Relaxed crystal structures

CuMgCdInTe4 (I-4), relaxed in r2SCAN+rVV10:
{"group": "I-4", "cell": {"a": 6.349, "c": 12.644}, "sites": [["Cd", "2a", 0, 0, 0], ["Cu", "2b", 0, 0, 0.5], ["Mg", "2c", 0, 0.5, 0.25], ["In", "2d", 0, 0.5, 0.75], ["Te", "8g", 0.2347, 0.2319, 0.6186]]}

CuHgCdAlTe4 (I-4), relaxed in r2SCAN+rVV10:
{"group": "I-4", "cell": {"a": 6.228, "c": 12.632}, "sites": [["Al", "2a", 0, 0, 0], ["Cu", "2b", 0, 0, 0.5], ["Hg", "2c", 0, 0.5, 0.25], ["Cd", "2d", 0, 0.5, 0.75], ["Te", "8g", 0.2456, 0.2471, 0.6116]]}

CuCd3AlTe5 (P1), relaxed in r2SCAN+rVV10:
{"group": "P1", "cell": {"a": 7.686, "b": 7.75, "c": 6.32, "alpha": 65.94, "beta": 65.68, "gamma": 80.63}, "sites": [["Cu", "1a", 0, 0, 0], ["Al", "1a", 0.3932, 0.1861, 0.2025], ["Cd", "1a", 0.8001, 0.3845, 0.417], ["Cd", "1a", 0.1918, 0.5936, 0.6038], ["Cd", "1a", 0.598, 0.8041, 0.7811], ["Te", "1a", 0.1056, 0.2718, 0.0553], ["Te", "1a", 0.4965, 0.478, 0.2397], ["Te", "1a", 0.9047, 0.7127, 0.4145], ["Te", "1a", 0.276, 0.9152, 0.6513], ["Te", "1a", 0.6999, 0.0852, 0.889]]}

CuHgCdZnAlTe5 (P1), relaxed in r2SCAN+rVV10:
{"group": "P1", "cell": {"a": 7.638, "b": 7.59, "c": 6.228, "alpha": 65.73, "beta": 65.95, "gamma": 80.05}, "sites": [["Cu", "1a", 0, 0, 0], ["Al", "1a", 0.3827, 0.1931, 0.2031], ["Cd", "1a", 0.794, 0.3906, 0.4123], ["Zn", "1a", 0.1875, 0.5966, 0.6015], ["Hg", "1a", 0.5927, 0.8101, 0.7724], ["Te", "1a", 0.1022, 0.2902, 0.0329], ["Te", "1a", 0.4757, 0.4869, 0.2589], ["Te", "1a", 0.9147, 0.7118, 0.4231], ["Te", "1a", 0.2645, 0.9041, 0.6482], ["Te", "1a", 0.695, 0.0897, 0.8933]]}

CuHgCd2AlTe5 (P1), relaxed in r2SCAN+rVV10:
{"group": "P1", "cell": {"a": 7.684, "b": 7.755, "c": 6.322, "alpha": 65.91, "beta": 65.7, "gamma": 80.67}, "sites": [["Cu", "1a", 0, 0, 0], ["Al", "1a", 0.3939, 0.1864, 0.2041], ["Cd", "1a", 0.7978, 0.3834, 0.4181], ["Hg", "1a", 0.1814, 0.5936, 0.6143], ["Cd", "1a", 0.5963, 0.8014, 0.7861], ["Te", "1a", 0.1044, 0.2689, 0.0598], ["Te", "1a", 0.4934, 0.4779, 0.2443], ["Te", "1a", 0.9012, 0.7135, 0.4137], ["Te", "1a", 0.2757, 0.9157, 0.6535], ["Te", "1a", 0.6994, 0.0844, 0.8904]]}

CuCd3AlTe5 (P1), relaxed in r2SCAN+rVV10:
{"group": "P1", "cell": {"a": 7.682, "b": 14.159, "c": 6.322, "alpha": 90.02, "beta": 65.64, "gamma": 90.5}, "sites": [["Cu", "1a", 0, 0, 0], ["Al", "1a", 0.3973, 0.0962, 0.301], ["Cd", "1a", 0.7985, 0.195, 0.6011], ["Cd", "1a", 0.2, 0.2934, 0.8986], ["Cu", "1a", 0.6011, 0.3919, 0.2003], ["Al", "1a", -0.0003, 0.4898, 0.4988], ["Cd", "1a", 0.4015, 0.5867, 0.8038], ["Cd", "1a", 0.7996, 0.6904, 0.1133], ["Cd", "1a", 0.1977, 0.8036, 0.3896], ["Cd", "1a", 0.6046, 0.905, 0.688], ["Te", "1a", 0.1072, 0.1342, 0.1948], ["Te", "1a", 0.5022, 0.2463, 0.4697], ["Te", "1a", 0.884, 0.3544, 0.8124], ["Te", "1a", 0.3049, 0.4397, 0.1314], ["Te", "1a", 0.709, 0.5268, 0.3947], ["Te", "1a", 0.0996, 0.6378, 0.6799], ["Te", "1a", 0.505, 0.7459, -0.0141], ["Te", "1a", 0.9039, 0.856, 0.2694], ["Te", "1a", 0.2808, 0.9594, 0.6127], ["Te", "1a", 0.7039, 0.0485, 0.9319]]}

CuCd3AlTe5 (C2221), relaxed in r2SCAN+rVV10:
{"group": "C222_1", "cell": {"a": 6.292, "b": 31.844, "c": 6.267}, "sites": [["Cu", "4b", 0, 0.1522, 0.25], ["Cd", "4b", 0, 0.553, 0.25], ["Cd", "4b", 0, 0.7498, 0.25], ["Cd", "4b", 0, 0.9456, 0.25], ["Al", "4b", 0, 0.3484, 0.25], ["Te", "4a", 0.7538, 0, 0], ["Te", "8c", 0.2475, 0.1079, 0.005], ["Te", "8c", 0.2475, 0.1959, 0.4984]]}
